Relaxed surfaces of Pd (Fm-3m)

Miller indices refer to the conventional cell with roughly a = 3.9 Å. A slab's termination, or an adsorbate's site, needn't be the most stable one. Unless it was free, the lattice is the bulk crystal's, which may come from another functional.

A (111) slab with OH added as an adsorbate (HOPd12, net moment 2.4 μB), relaxed in RPBE with the first 6 atoms held:
14
Lattice="0 4.8772 0 -4.2238 2.4386 0 0 0 21.1774" pbc="T T F"
Pd 0 0 5.897
Pd -1.408 2.439 5.897
Pd -2.816 4.877 5.897
Pd -2.816 1.626 8.2
Pd 0 1.626 8.2
Pd -1.408 4.064 8.2
Pd -1.377 0.832 10.5
Pd -2.817 3.215 10.5
Pd -4.215 5.685 10.455
Pd -2.715 4.819 12.68
Pd -4.081 2.361 12.833
Pd -1.269 2.353 12.833
O -0.733 3.675 14.457
H -4.218 5.687 14.933

A (111) slab with OH added as an adsorbate (HOPd12, net moment 3.8 μB), relaxed in RPBE with the first 6 atoms held:
14
Lattice="0 4.8772 0 -4.2238 2.4386 0 0 0 21.1774" pbc="T T F"
Pd 0 0 5.897
Pd -1.408 2.439 5.897
Pd -2.816 4.877 5.897
Pd -2.816 1.626 8.2
Pd 0 1.626 8.2
Pd -1.408 4.064 8.2
Pd -1.408 0.827 10.483
Pd -2.828 3.244 10.483
Pd -4.211 5.683 10.484
Pd -1.407 2.383 12.762
Pd -4.175 2.466 12.762
Pd -2.863 4.904 12.763
O -1.407 4.064 14.219
H -1.408 4.064 15.19

A (111) slab with OH added as an adsorbate (HOPd12, net moment 4.5 μB), relaxed in RPBE with the first 6 atoms held:
14
Lattice="0 4.8772 0 -4.2238 2.4386 0 0 0 21.1774" pbc="T T F"
Pd 0 0 5.897
Pd -1.408 2.439 5.897
Pd -2.816 4.877 5.897
Pd -2.816 1.626 8.2
Pd 0 1.626 8.2
Pd -1.408 4.064 8.2
Pd -1.408 0.813 10.437
Pd -2.816 3.251 10.501
Pd 0 3.251 10.501
Pd -4.218 2.435 12.773
Pd -1.408 2.446 12.773
Pd -2.822 4.874 12.773
O -1.408 0.813 14.323
H -1.408 0.813 15.295
